Relaxed structures from a DFT study of the D023 Al3Zr(114) / 2.6 O atoms per nm² / D023 Al3Zr(114) junction

They can include metastable forms and reference structures, such as a clean host or a free molecule. Learned potentials proposed many of the starting structures, and made any amorphous part.

The stack (120 Al, 3 O and 40 Zr atoms), relaxed in r2SCAN under constraints:
163
Lattice="10.6865 0 0 2.9968 10.9143 0 0 0 35" pbc="T T F"
Zr 3.944 4.786 6.5
Zr 5.442 10.243 6.5
Al 5.217 0.035 6.559
Zr 7.989 0.741 6.619
Al 10.935 1.399 6.559
Al 3.1 2.083 6.564
Al 5.966 2.763 6.559
Al 8.832 3.443 6.555
Al 11.684 4.128 6.559
Al 6.716 5.492 6.559
Zr 9.487 6.198 6.619
Al 12.433 6.856 6.559
Al 4.599 7.54 6.564
Al 7.465 8.22 6.559
Al 10.331 8.901 6.555
Al 13.183 9.585 6.559
Al 9.581 0.303 8.919
Al 1.747 0.987 8.924
Zr 4.693 1.646 8.865
Al 7.465 2.352 8.924
Al 2.496 3.716 8.924
Al 5.348 4.4 8.929
Al 8.214 5.08 8.924
Al 11.08 5.761 8.919
Al 3.245 6.445 8.924
Zr 6.191 7.103 8.865
Al 8.963 7.809 8.924
Al 3.994 9.173 8.924
Al 6.846 9.857 8.929
Al 9.712 10.538 8.924
Zr 10.237 3.058 8.983
Zr 11.735 8.515 8.983
Zr 6.962 3.963 11.242
Zr 8.456 9.416 11.216
Al 3.245 0.58 11.266
Al 6.089 1.268 11.285
Al 8.978 1.945 11.282
Al 1.154 2.614 11.269
Al 4.008 3.294 11.282
Al 9.73 4.662 11.301
Al 4.764 6.032 11.278
Al 7.6 6.715 11.306
Al 10.483 7.389 11.299
Al 2.657 8.063 11.267
Al 5.494 8.753 11.265
Al 11.223 10.114 11.28
Zr 1.813 5.364 11.372
Zr 3.284 10.828 11.374
Al 4.721 0.202 13.563
Zr 7.706 0.843 13.557
Zr 9.214 6.291 13.649
Al 6.947 8.337 13.581
Al 9.923 9.035 13.635
Al 4.854 10.397 13.634
Al 10.474 1.529 13.668
Zr 2.553 2.226 13.732
Al 5.517 2.893 13.676
Al 8.378 3.576 13.691
Al 11.233 4.233 13.675
Al 3.447 4.912 13.651
Al 6.26 5.606 13.668
Al 12.013 6.929 13.651
Zr 4.054 7.682 13.733
Al 12.715 9.703 13.686
Al 6.297 0.018 15.902
Al 8.435 7.801 15.913
Zr 9.986 3.086 16.009
Al 7.766 5.125 16.044
Al 10.707 5.787 16.038
Al 5.698 7.22 16.044
Zr 11.556 8.437 15.968
Zr 6.213 10.027 16.024
Al 9.134 0.378 16.094
Al 1.292 1.122 16.064
Al 4.165 1.806 16.086
Al 7.043 2.527 16.08
Al 2.075 3.809 16.067
Zr 4.839 4.53 16.13
Al 2.86 6.508 16.056
Al 3.521 9.268 16.072
O 8.262 9.566 16.382
O 10.72 10.234 16.828
O 8.836 7.823 17.718
Al 8.078 9.503 18.319
Al 2.899 0.657 18.449
Zr 1.59 5.419 18.402
Al 5.174 8.843 18.429
Zr 3.175 10.882 18.423
Al 8.591 2.043 18.492
Al 11.426 2.718 18.472
Al 3.599 3.409 18.464
Al 6.446 4.072 18.48
Al 9.347 4.681 18.497
Al 4.348 6.125 18.458
Zr 7.117 6.744 18.539
Al 2.259 8.192 18.484
Zr 5.615 1.455 18.57
Al 10.25 7.374 18.731
Al 10.921 10.277 18.66
Zr 2.376 2.273 20.778
Zr 3.902 7.736 20.774
Al 6.675 8.444 20.815
Al 4.399 0.263 20.853
Al 7.227 0.965 20.87
Al 10.119 1.622 20.858
Al 5.129 2.997 20.857
Zr 7.907 3.696 20.926
Al 10.861 4.344 20.866
Al 3.013 5.034 20.866
Al 5.882 5.706 20.869
Al 8.751 6.399 20.874
Zr 9.446 9.168 20.943
Al 12.41 9.796 20.9
Al 4.547 10.486 20.853
Al 11.675 7.062 20.957
Zr 6.14 10.046 23.137
Al 0.938 1.208 23.237
Al 3.78 1.889 23.248
Al 6.644 2.573 23.234
Al 9.538 3.244 23.217
Al 1.682 3.927 23.239
Zr 4.632 4.593 23.153
Al 7.395 5.305 23.233
Al 5.289 7.347 23.247
Al 8.147 8.024 23.228
Al 11.026 8.71 23.244
Al 3.192 9.388 23.247
Al 8.897 10.765 23.233
Zr 8.673 0.553 23.29
Zr 10.172 6.004 23.295
Al 2.452 6.665 23.263
Zr 5.39 1.45 25.538
Zr 6.889 6.907 25.538
Al 10.279 0.108 25.593
Al 2.444 0.792 25.597
Al 8.162 2.156 25.597
Al 3.194 3.521 25.597
Al 6.046 4.205 25.602
Al 8.912 4.885 25.597
Al 11.777 5.565 25.593
Al 3.943 6.249 25.597
Al 9.661 7.613 25.597
Al 4.692 8.978 25.597
Al 7.544 9.662 25.602
Al 10.41 10.342 25.597
Zr 10.934 2.862 25.657
Zr 12.433 8.32 25.657
Zr 7.638 3.767 27.903
Zr 9.136 9.225 27.903
Al 3.943 0.381 27.962
Al 6.795 1.065 27.967
Al 9.661 1.745 27.962
Al 1.84 2.425 27.957
Al 4.692 3.109 27.962
Al 10.41 4.473 27.962
Zr 2.495 5.179 28.021
Al 5.441 5.838 27.962
Al 8.293 6.522 27.967
Al 11.159 7.202 27.962
Al 3.338 7.882 27.957
Al 6.19 8.566 27.962
Al 11.908 9.931 27.962
Zr 3.994 10.637 28.021

The stack (120 Al, 3 O and 40 Zr atoms), relaxed in r2SCAN under constraints:
163
Lattice="10.6865 0 0 2.9968 10.9143 0 0 0 35" pbc="T T F"
Zr 3.944 4.786 6.5
Zr 5.442 10.243 6.5
Al 5.217 0.035 6.559
Zr 7.989 0.741 6.619
Al 10.935 1.399 6.559
Al 3.1 2.083 6.564
Al 5.966 2.763 6.559
Al 8.832 3.443 6.555
Al 11.684 4.128 6.559
Al 6.716 5.492 6.559
Zr 9.487 6.198 6.619
Al 12.433 6.856 6.559
Al 4.599 7.54 6.564
Al 7.465 8.22 6.559
Al 10.331 8.901 6.555
Al 13.183 9.585 6.559
Al 9.581 0.303 8.919
Al 1.747 0.987 8.924
Zr 4.693 1.646 8.865
Al 7.465 2.352 8.924
Al 2.496 3.716 8.924
Al 5.348 4.4 8.929
Al 8.214 5.08 8.924
Al 11.08 5.761 8.919
Al 3.245 6.445 8.924
Zr 6.191 7.103 8.865
Al 8.963 7.809 8.924
Al 3.994 9.173 8.924
Al 6.846 9.857 8.929
Al 9.712 10.538 8.924
Zr 10.237 3.058 8.983
Zr 11.735 8.515 8.983
Zr 6.957 3.955 11.237
Zr 8.455 9.42 11.221
Al 3.258 0.579 11.283
Al 6.09 1.263 11.306
Al 8.984 1.939 11.297
Al 1.156 2.615 11.28
Al 4.004 3.297 11.29
Al 9.729 4.651 11.297
Al 4.745 6.03 11.27
Al 7.598 6.716 11.276
Al 10.477 7.392 11.275
Al 2.66 8.069 11.263
Al 5.497 8.757 11.269
Al 11.228 10.128 11.279
Zr 1.802 5.364 11.379
Zr 3.306 10.836 11.369
Zr 7.716 0.815 13.6
Al 6.205 5.625 13.585
Zr 9.195 6.305 13.572
Al 11.989 6.96 13.635
Al 6.964 8.352 13.609
Al 9.893 9.035 13.615
Al 12.747 9.718 13.64
Al 4.921 10.384 13.648
Al 4.76 0.162 13.659
Al 10.485 1.52 13.681
Al 5.515 2.884 13.673
Al 8.371 3.571 13.681
Al 11.215 4.255 13.707
Al 3.406 4.921 13.676
Zr 4.047 7.682 13.742
Zr 2.558 2.233 13.754
Al 7.631 5.169 15.835
Al 8.463 7.989 15.845
Zr 11.492 8.577 15.872
Al 7.011 2.424 16.048
Zr 9.959 3.073 16.034
Al 5.686 7.238 16.046
Al 9.254 10.692 15.992
Al 9.139 0.399 16.091
Al 1.322 1.091 16.065
Al 4.193 1.766 16.059
Al 2.048 3.817 16.081
Zr 4.829 4.524 16.138
Al 10.619 5.853 16.099
Al 2.808 6.545 16.086
Al 3.546 9.282 16.07
Zr 6.29 10.01 16.094
O 9.094 5.033 16.925
O 8.744 7.831 17.664
O 11.185 8.657 18.02
Al 2.256 8.163 18.448
Al 8.002 9.444 18.44
Zr 3.153 10.888 18.422
Al 2.87 0.643 18.464
Zr 5.626 1.304 18.525
Al 8.585 2.01 18.486
Al 0.759 2.69 18.48
Al 3.605 3.341 18.468
Al 6.388 4.007 18.508
Zr 1.637 5.346 18.462
Al 4.333 6.075 18.497
Al 5.141 8.834 18.462
Zr 7.052 6.722 18.554
Al 10.86 10.352 18.583
Al 9.446 4.627 18.684
Al 10.157 7.339 18.727
Zr 2.364 2.236 20.806
Zr 3.861 7.709 20.794
Al 6.628 8.402 20.843
Al 4.369 0.225 20.866
Al 7.208 0.92 20.892
Al 10.104 1.592 20.869
Al 5.121 2.937 20.865
Zr 7.896 3.662 20.927
Al 3.01 5.001 20.898
Al 5.847 5.667 20.882
Al 8.71 6.384 20.89
Al 12.353 9.79 20.894
Al 4.501 10.459 20.879
Al 10.898 4.301 20.954
Al 11.631 7.054 20.955
Zr 9.387 9.142 21.034
Al 9.509 3.215 23.244
Zr 4.612 4.557 23.175
Zr 6.11 10.012 23.158
Zr 8.648 0.529 23.314
Al 0.913 1.178 23.262
Al 3.758 1.856 23.273
Al 6.621 2.539 23.25
Al 1.669 3.892 23.281
Al 7.372 5.268 23.251
Zr 10.142 5.975 23.32
Al 2.422 6.634 23.28
Al 5.251 7.315 23.272
Al 8.114 7.992 23.27
Al 11.013 8.679 23.271
Al 3.155 9.363 23.256
Al 8.869 10.738 23.268
Al 10.255 0.076 25.618
Al 2.42 0.76 25.623
Zr 5.366 1.418 25.563
Al 8.138 2.124 25.623
Al 3.17 3.489 25.623
Al 6.022 4.173 25.627
Al 8.888 4.853 25.623
Al 11.753 5.533 25.618
Al 3.919 6.217 25.623
Zr 6.865 6.875 25.563
Al 9.637 7.581 25.623
Al 4.668 8.946 25.623
Al 7.52 9.63 25.627
Al 10.386 10.31 25.623
Zr 10.91 2.83 25.682
Zr 12.409 8.287 25.682
Zr 7.614 3.735 27.928
Zr 9.112 9.193 27.928
Al 3.919 0.349 27.987
Al 6.771 1.033 27.992
Al 9.637 1.713 27.987
Al 1.816 2.393 27.983
Al 4.668 3.077 27.987
Al 10.386 4.441 27.987
Zr 2.471 5.147 28.047
Al 5.417 5.806 27.987
Al 8.269 6.49 27.992
Al 11.135 7.17 27.987
Al 3.314 7.85 27.983
Al 6.166 8.534 27.987
Al 11.884 9.899 27.987
Zr 3.97 10.605 28.047

One of the parted halves (48 Al, 3 O and 16 Zr atoms), relaxed in r2SCAN with the first 32 atoms held:
67
Lattice="10.6865 0 0 2.9968 10.9143 0 0 0 35" pbc="T T F"
Zr 3.944 4.786 6.5
Zr 5.442 10.243 6.5
Al 5.217 0.035 6.559
Zr 7.989 0.741 6.619
Al 10.935 1.399 6.559
Al 3.1 2.083 6.564
Al 5.966 2.763 6.559
Al 8.832 3.443 6.555
Al 11.684 4.128 6.559
Al 6.716 5.492 6.559
Zr 9.487 6.198 6.619
Al 12.433 6.856 6.559
Al 4.599 7.54 6.564
Al 7.465 8.22 6.559
Al 10.331 8.901 6.555
Al 13.183 9.585 6.559
Al 9.581 0.303 8.919
Al 1.747 0.987 8.924
Zr 4.693 1.646 8.865
Al 7.465 2.352 8.924
Al 2.496 3.716 8.924
Al 5.348 4.4 8.929
Al 8.214 5.08 8.924
Al 11.08 5.761 8.919
Al 3.245 6.445 8.924
Zr 6.191 7.103 8.865
Al 8.963 7.809 8.924
Al 3.994 9.173 8.924
Al 6.846 9.857 8.929
Al 9.712 10.538 8.924
Zr 10.237 3.058 8.983
Zr 11.735 8.515 8.983
Al 3.277 0.601 11.204
Zr 6.988 3.946 11.189
Al 5.502 8.711 11.218
Zr 8.428 9.427 11.25
Al 6.079 1.276 11.271
Al 9.03 1.929 11.317
Al 1.138 2.629 11.309
Al 4.007 3.32 11.295
Al 9.767 4.637 11.32
Al 4.765 6.027 11.26
Al 7.603 6.704 11.26
Al 10.501 7.406 11.342
Al 2.608 8.077 11.27
Al 11.245 10.091 11.329
Zr 1.828 5.38 11.376
Zr 3.358 10.799 11.446
Zr 7.696 0.822 13.497
Al 6.303 5.55 13.534
Zr 9.199 6.247 13.528
Al 4.933 0.224 13.629
Al 5.608 2.899 13.559
Zr 4.073 7.669 13.623
Zr 2.57 2.237 13.732
Al 7.129 8.175 13.657
Al 5.096 10.299 13.682
Al 10.435 1.55 13.79
Al 8.477 3.533 13.84
Al 12.667 9.678 13.83
Al 3.544 4.923 13.882
Al 11.959 7.023 13.861
Al 9.921 8.998 13.883
Al 11.219 4.283 13.986
O 3.321 0.443 14.479
O 5.626 8.782 14.506
O 2.202 4 14.756

One of the parted halves (72 Al and 24 Zr atoms), relaxed in r2SCAN with the first 32 atoms held:
96
Lattice="10.6865 0 0 2.9968 10.9143 0 0 0 35" pbc="T T F"
Zr 5.357 1.466 25.541
Zr 6.856 6.923 25.541
Al 10.246 0.124 25.595
Al 2.411 0.808 25.6
Al 8.129 2.172 25.6
Al 3.16 3.537 25.6
Al 6.012 4.221 25.605
Al 8.878 4.901 25.6
Al 11.744 5.581 25.595
Al 3.91 6.265 25.6
Al 9.627 7.629 25.6
Al 4.659 8.994 25.6
Al 7.511 9.678 25.605
Al 10.377 10.358 25.6
Zr 10.901 2.878 25.659
Zr 12.399 8.335 25.659
Zr 7.605 3.783 27.905
Zr 9.103 9.24 27.905
Al 3.91 0.396 27.965
Al 6.762 1.081 27.969
Al 9.627 1.761 27.965
Al 1.807 2.441 27.96
Al 4.659 3.125 27.965
Al 10.377 4.489 27.965
Zr 2.462 5.195 28.024
Al 5.408 5.854 27.965
Al 8.26 6.538 27.969
Al 11.126 7.218 27.965
Al 3.305 7.898 27.96
Al 6.157 8.582 27.965
Al 11.875 9.947 27.965
Zr 3.96 10.653 28.024
Al 1.344 1.11 15.888
Al 2.086 3.821 15.883
Al 2.842 6.567 15.887
Al 3.584 9.278 15.884
Al 9.043 0.451 16.03
Al 4.147 1.797 15.962
Al 10.544 5.908 16.027
Al 5.646 7.254 15.962
Zr 10.002 3.124 16.146
Zr 11.5 8.581 16.146
Al 7.083 2.492 16.265
Zr 4.89 4.527 16.26
Al 7.815 5.159 16.265
Al 8.582 7.948 16.266
Zr 6.388 9.984 16.261
Al 9.312 10.616 16.264
Al 2.842 0.7 18.44
Al 3.584 3.407 18.439
Zr 1.571 5.439 18.416
Al 4.34 6.157 18.439
Al 5.082 8.865 18.439
Zr 3.069 10.896 18.416
Al 8.609 2.049 18.523
Al 0.782 2.722 18.461
Al 6.484 4.091 18.539
Al 9.352 4.76 18.523
Al 10.108 7.505 18.523
Al 2.281 8.178 18.461
Al 7.983 9.547 18.539
Al 10.85 10.217 18.522
Zr 5.631 1.39 18.585
Zr 7.128 6.848 18.585
Al 7.25 0.945 20.849
Zr 2.355 2.291 20.784
Zr 3.854 7.748 20.784
Al 4.368 0.272 20.863
Al 10.095 1.63 20.857
Al 5.115 2.997 20.863
Al 10.847 4.361 20.858
Al 2.98 5.053 20.861
Al 5.866 5.729 20.863
Al 8.746 6.403 20.851
Al 11.594 7.087 20.857
Al 6.614 8.454 20.863
Al 12.345 9.818 20.858
Al 4.478 10.51 20.861
Zr 7.886 3.704 20.963
Zr 9.384 9.161 20.963
Al 0.903 1.225 23.238
Al 6.614 2.586 23.243
Al 9.514 3.258 23.225
Al 1.649 3.95 23.236
Zr 4.602 4.609 23.154
Al 7.365 5.318 23.243
Al 2.401 6.682 23.238
Al 8.113 8.043 23.243
Al 11.012 8.716 23.225
Al 3.147 9.406 23.236
Zr 6.1 10.066 23.154
Al 8.864 10.776 23.242
Zr 8.636 0.565 23.294
Al 3.75 1.907 23.257
Zr 10.134 6.022 23.294
Al 5.248 7.365 23.257

One of the parted halves (48 Al, 2 O and 16 Zr atoms), relaxed in r2SCAN with the first 32 atoms held:
66
Lattice="10.6865 0 0 2.9968 10.9143 0 0 0 35" pbc="T T F"
Zr 3.944 4.786 6.5
Zr 5.442 10.243 6.5
Al 5.217 0.035 6.559
Zr 7.989 0.741 6.619
Al 10.935 1.399 6.559
Al 3.1 2.083 6.564
Al 5.966 2.763 6.559
Al 8.832 3.443 6.555
Al 11.684 4.128 6.559
Al 6.716 5.492 6.559
Zr 9.487 6.198 6.619
Al 12.433 6.856 6.559
Al 4.599 7.54 6.564
Al 7.465 8.22 6.559
Al 10.331 8.901 6.555
Al 13.183 9.585 6.559
Al 9.581 0.303 8.919
Al 1.747 0.987 8.924
Zr 4.693 1.646 8.865
Al 7.465 2.352 8.924
Al 2.496 3.716 8.924
Al 5.348 4.4 8.929
Al 8.214 5.08 8.924
Al 11.08 5.761 8.919
Al 3.245 6.445 8.924
Zr 6.191 7.103 8.865
Al 8.963 7.809 8.924
Al 3.994 9.173 8.924
Al 6.846 9.857 8.929
Al 9.712 10.538 8.924
Zr 10.237 3.058 8.983
Zr 11.735 8.515 8.983
Al 3.283 0.615 11.217
Zr 6.989 3.95 11.184
Al 5.503 8.707 11.214
Al 6.1 1.268 11.255
Al 9.026 1.937 11.313
Al 1.134 2.629 11.263
Al 4.003 3.303 11.258
Al 9.775 4.629 11.339
Al 4.755 6.028 11.266
Al 7.6 6.706 11.263
Al 2.615 8.078 11.274
Zr 8.426 9.422 11.257
Al 11.242 10.095 11.327
Zr 1.838 5.366 11.4
Al 10.516 7.41 11.355
Zr 3.365 10.809 11.487
Zr 7.705 0.835 13.5
Al 5.59 2.893 13.52
Al 6.328 5.565 13.525
Zr 9.205 6.255 13.528
Zr 2.581 2.213 13.63
Zr 4.081 7.686 13.635
Al 4.957 0.233 13.659
Al 7.147 8.176 13.667
Al 5.184 10.309 13.656
Al 10.438 1.597 13.818
Al 8.46 3.55 13.822
Al 3.512 4.902 13.798
Al 12.646 9.663 13.824
Al 11.255 4.254 13.93
Al 11.994 6.961 13.942
Al 9.936 9 13.888
O 3.357 0.47 14.514
O 5.644 8.787 14.512

One of the parted halves (72 Al, 1 O and 24 Zr atoms), relaxed in r2SCAN with the first 32 atoms held:
97
Lattice="10.6865 0 0 2.9968 10.9143 0 0 0 35" pbc="T T F"
Zr 5.357 1.466 25.541
Zr 6.856 6.923 25.541
Al 10.246 0.124 25.595
Al 2.411 0.808 25.6
Al 8.129 2.172 25.6
Al 3.16 3.537 25.6
Al 6.012 4.221 25.605
Al 8.878 4.901 25.6
Al 11.744 5.581 25.595
Al 3.91 6.265 25.6
Al 9.627 7.629 25.6
Al 4.659 8.994 25.6
Al 7.511 9.678 25.605
Al 10.377 10.358 25.6
Zr 10.901 2.878 25.659
Zr 12.399 8.335 25.659
Zr 7.605 3.783 27.905
Zr 9.103 9.24 27.905
Al 3.91 0.396 27.965
Al 6.762 1.081 27.969
Al 9.627 1.761 27.965
Al 1.807 2.441 27.96
Al 4.659 3.125 27.965
Al 10.377 4.489 27.965
Zr 2.462 5.195 28.024
Al 5.408 5.854 27.965
Al 8.26 6.538 27.969
Al 11.126 7.218 27.965
Al 3.305 7.898 27.96
Al 6.157 8.582 27.965
Al 11.875 9.947 27.965
Zr 3.96 10.653 28.024
O 9.956 7.347 15.256
Al 2.075 3.824 15.846
Al 1.337 1.103 15.887
Al 5.662 7.255 15.935
Al 3.57 9.296 15.869
Al 9.066 0.388 15.999
Al 4.132 1.803 15.962
Al 10.482 5.764 15.987
Al 2.932 6.581 15.985
Zr 9.98 3.085 16.136
Al 8.469 7.99 16.141
Zr 11.477 8.507 16.142
Al 7.066 2.44 16.279
Zr 4.888 4.516 16.269
Al 7.772 5.067 16.273
Zr 6.39 9.996 16.259
Al 9.27 10.644 16.267
Al 2.832 0.7 18.445
Al 0.782 2.729 18.448
Al 3.575 3.409 18.44
Zr 1.563 5.461 18.385
Al 5.08 8.858 18.43
Zr 3.067 10.9 18.419
Al 8.599 2.043 18.528
Al 6.473 4.084 18.549
Al 9.342 4.758 18.521
Al 4.352 6.148 18.457
Al 2.29 8.187 18.487
Al 7.986 9.549 18.54
Al 10.845 10.22 18.517
Zr 5.616 1.39 18.597
Zr 7.153 6.842 18.559
Al 10.092 7.526 18.563
Zr 2.349 2.295 20.78
Zr 3.86 7.749 20.79
Al 4.36 0.269 20.865
Al 7.249 0.945 20.851
Al 10.092 1.633 20.855
Al 5.111 2.996 20.869
Al 10.843 4.365 20.853
Al 2.975 5.055 20.854
Al 5.873 5.732 20.86
Al 8.745 6.403 20.853
Al 11.598 7.085 20.857
Al 6.616 8.452 20.857
Al 12.346 9.815 20.859
Al 4.479 10.513 20.863
Zr 7.886 3.704 20.966
Zr 9.383 9.161 20.963
Al 0.902 1.225 23.238
Al 6.613 2.586 23.244
Al 9.512 3.259 23.227
Al 1.648 3.951 23.233
Zr 4.601 4.611 23.154
Al 7.365 5.318 23.243
Al 2.402 6.68 23.24
Al 8.111 8.042 23.242
Al 11.013 8.716 23.224
Al 3.148 9.406 23.237
Zr 6.099 10.065 23.156
Al 8.862 10.777 23.241
Zr 8.635 0.564 23.295
Al 3.745 1.91 23.259
Zr 10.134 6.022 23.292
Al 5.25 7.364 23.257

One of the parted halves (48 Al, 1 O and 16 Zr atoms), relaxed in r2SCAN with the first 32 atoms held:
65
Lattice="10.6865 0 0 2.9968 10.9143 0 0 0 35" pbc="T T F"
Zr 3.944 4.786 6.5
Zr 5.442 10.243 6.5
Al 5.217 0.035 6.559
Zr 7.989 0.741 6.619
Al 10.935 1.399 6.559
Al 3.1 2.083 6.564
Al 5.966 2.763 6.559
Al 8.832 3.443 6.555
Al 11.684 4.128 6.559
Al 6.716 5.492 6.559
Zr 9.487 6.198 6.619
Al 12.433 6.856 6.559
Al 4.599 7.54 6.564
Al 7.465 8.22 6.559
Al 10.331 8.901 6.555
Al 13.183 9.585 6.559
Al 9.581 0.303 8.919
Al 1.747 0.987 8.924
Zr 4.693 1.646 8.865
Al 7.465 2.352 8.924
Al 2.496 3.716 8.924
Al 5.348 4.4 8.929
Al 8.214 5.08 8.924
Al 11.08 5.761 8.919
Al 3.245 6.445 8.924
Zr 6.191 7.103 8.865
Al 8.963 7.809 8.924
Al 3.994 9.173 8.924
Al 6.846 9.857 8.929
Al 9.712 10.538 8.924
Zr 10.237 3.058 8.983
Zr 11.735 8.515 8.983
Al 3.26 0.605 11.242
Al 3.992 3.271 11.239
Zr 6.966 3.955 11.206
Al 4.781 6.036 11.216
Al 2.659 8.071 11.231
Al 5.517 8.736 11.213
Zr 8.453 9.414 11.205
Al 6.11 1.255 11.253
Al 9.021 1.94 11.346
Al 1.117 2.626 11.306
Al 9.763 4.634 11.349
Al 7.598 6.716 11.262
Al 10.509 7.414 11.331
Al 11.242 10.088 11.327
Zr 1.846 5.394 11.472
Zr 3.328 10.787 11.471
Zr 7.686 0.821 13.515
Zr 9.188 6.28 13.518
Al 4.831 0.199 13.558
Zr 2.583 2.222 13.62
Al 5.563 2.819 13.553
Al 3.758 4.82 13.585
Al 6.339 5.645 13.561
Zr 4.022 7.696 13.607
Al 7.047 8.271 13.572
Al 5.264 10.303 13.581
Al 8.437 3.551 13.837
Al 9.826 9.037 13.848
Al 10.477 1.563 13.928
Al 11.209 4.219 13.937
Al 11.837 6.967 13.916
Al 12.612 9.792 13.91
O 2.304 8.171 14.69

One of the parted halves (72 Al, 2 O and 24 Zr atoms), relaxed in r2SCAN with the first 32 atoms held:
98
Lattice="10.6865 0 0 2.9968 10.9143 0 0 0 35" pbc="T T F"
Zr 5.357 1.466 25.541
Zr 6.856 6.923 25.541
Al 10.246 0.124 25.595
Al 2.411 0.808 25.6
Al 8.129 2.172 25.6
Al 3.16 3.537 25.6
Al 6.012 4.221 25.605
Al 8.878 4.901 25.6
Al 11.744 5.581 25.595
Al 3.91 6.265 25.6
Al 9.627 7.629 25.6
Al 4.659 8.994 25.6
Al 7.511 9.678 25.605
Al 10.377 10.358 25.6
Zr 10.901 2.878 25.659
Zr 12.399 8.335 25.659
Zr 7.605 3.783 27.905
Zr 9.103 9.24 27.905
Al 3.91 0.396 27.965
Al 6.762 1.081 27.969
Al 9.627 1.761 27.965
Al 1.807 2.441 27.96
Al 4.659 3.125 27.965
Al 10.377 4.489 27.965
Zr 2.462 5.195 28.024
Al 5.408 5.854 27.965
Al 8.26 6.538 27.969
Al 11.126 7.218 27.965
Al 3.305 7.898 27.96
Al 6.157 8.582 27.965
Al 11.875 9.947 27.965
Zr 3.96 10.653 28.024
O 8.444 1.818 15.26
O 9.942 7.274 15.261
Al 2.077 3.832 15.839
Al 3.575 9.289 15.84
Al 4.151 1.797 15.929
Al 5.648 7.254 15.929
Al 9.016 0.241 15.965
Al 1.418 1.107 15.972
Al 10.519 5.698 15.963
Al 2.915 6.564 15.971
Zr 9.947 3.01 16.124
Zr 11.445 8.466 16.127
Al 6.962 2.474 16.16
Al 8.46 7.93 16.159
Zr 4.891 4.522 16.267
Al 7.729 5.093 16.293
Zr 6.389 9.979 16.267
Al 9.227 10.551 16.291
Zr 0.064 0.014 18.392
Al 3.573 3.405 18.432
Zr 1.563 5.471 18.393
Al 5.072 8.862 18.432
Al 2.844 0.696 18.456
Al 0.785 2.747 18.472
Al 9.34 4.771 18.52
Al 4.343 6.153 18.455
Al 2.285 8.203 18.471
Al 10.838 10.227 18.52
Zr 5.642 1.384 18.566
Al 8.582 2.075 18.573
Al 6.471 4.089 18.556
Zr 7.14 6.841 18.567
Al 10.081 7.531 18.573
Al 7.971 9.546 18.555
Zr 2.356 2.299 20.783
Zr 3.854 7.756 20.783
Al 4.367 0.275 20.862
Al 7.241 0.95 20.858
Al 10.096 1.635 20.856
Al 5.114 2.995 20.864
Al 10.845 4.369 20.856
Al 2.978 5.062 20.855
Al 5.865 5.732 20.862
Al 8.739 6.408 20.859
Al 11.594 7.092 20.857
Al 6.612 8.452 20.863
Al 12.343 9.826 20.856
Al 4.475 10.519 20.855
Zr 7.886 3.707 20.968
Zr 9.384 9.164 20.968
Al 0.904 1.225 23.239
Al 6.612 2.587 23.244
Al 9.514 3.26 23.227
Al 1.65 3.952 23.235
Zr 4.599 4.612 23.155
Al 7.364 5.32 23.242
Al 2.403 6.682 23.239
Al 8.11 8.044 23.244
Al 11.012 8.717 23.227
Al 3.148 9.409 23.235
Zr 6.097 10.07 23.155
Al 8.862 10.778 23.242
Zr 8.636 0.566 23.293
Al 3.748 1.911 23.256
Zr 10.135 6.023 23.293
Al 5.247 7.368 23.256

One of the parted halves (60 Al, 1 O and 20 Zr atoms), relaxed in r2SCAN with the first 32 atoms held:
81
Lattice="10.6865 0 0 2.9968 10.9143 0 0 0 35" pbc="T T F"
Zr 3.944 4.786 6.5
Zr 5.442 10.243 6.5
Al 5.217 0.035 6.559
Zr 7.989 0.741 6.619
Al 10.935 1.399 6.559
Al 3.1 2.083 6.564
Al 5.966 2.763 6.559
Al 8.832 3.443 6.555
Al 11.684 4.128 6.559
Al 6.716 5.492 6.559
Zr 9.487 6.198 6.619
Al 12.433 6.856 6.559
Al 4.599 7.54 6.564
Al 7.465 8.22 6.559
Al 10.331 8.901 6.555
Al 13.183 9.585 6.559
Al 9.581 0.303 8.919
Al 1.747 0.987 8.924
Zr 4.693 1.646 8.865
Al 7.465 2.352 8.924
Al 2.496 3.716 8.924
Al 5.348 4.4 8.929
Al 8.214 5.08 8.924
Al 11.08 5.761 8.919
Al 3.245 6.445 8.924
Zr 6.191 7.103 8.865
Al 8.963 7.809 8.924
Al 3.994 9.173 8.924
Al 6.846 9.857 8.929
Al 9.712 10.538 8.924
Zr 10.237 3.058 8.983
Zr 11.735 8.515 8.983
Zr 6.963 3.957 11.196
Zr 8.463 9.414 11.198
Al 3.246 0.577 11.289
Al 6.082 1.266 11.301
Al 8.975 1.933 11.293
Al 1.175 2.611 11.285
Al 4.001 3.297 11.291
Al 9.735 4.664 11.285
Al 4.752 6.031 11.292
Al 7.577 6.722 11.306
Al 10.487 7.396 11.289
Al 2.667 8.067 11.277
Al 5.496 8.761 11.288
Al 11.227 10.124 11.296
Zr 1.803 5.37 11.399
Zr 3.291 10.831 11.389
Al 4.745 0.145 13.589
Zr 7.687 0.822 13.591
Al 5.495 2.906 13.633
Al 8.37 3.58 13.619
Al 6.241 5.622 13.628
Zr 9.224 6.276 13.554
Al 6.988 8.358 13.638
Al 9.85 9.032 13.63
Al 10.489 1.514 13.707
Al 11.27 4.257 13.726
Al 3.377 4.932 13.711
Al 12.01 6.961 13.721
Zr 4.081 7.679 13.737
Al 12.759 9.723 13.735
Al 4.865 10.389 13.673
Zr 2.589 2.202 13.771
Al 7.077 2.594 15.887
Zr 9.953 3.148 15.892
Al 7.785 5.221 15.88
Al 8.577 7.929 15.895
Zr 11.447 8.583 15.901
Zr 4.865 4.579 16.019
Zr 6.363 10.071 16.012
Al 9.379 10.591 16.021
Al 5.79 7.272 16.142
Al 9.177 0.412 16.222
Al 1.221 1.078 16.171
Al 4.369 1.898 16.156
Al 10.703 5.863 16.194
Al 2.08 3.843 16.306
Al 2.813 6.558 16.263
Al 3.58 9.285 16.281
O 4.892 0.316 16.894
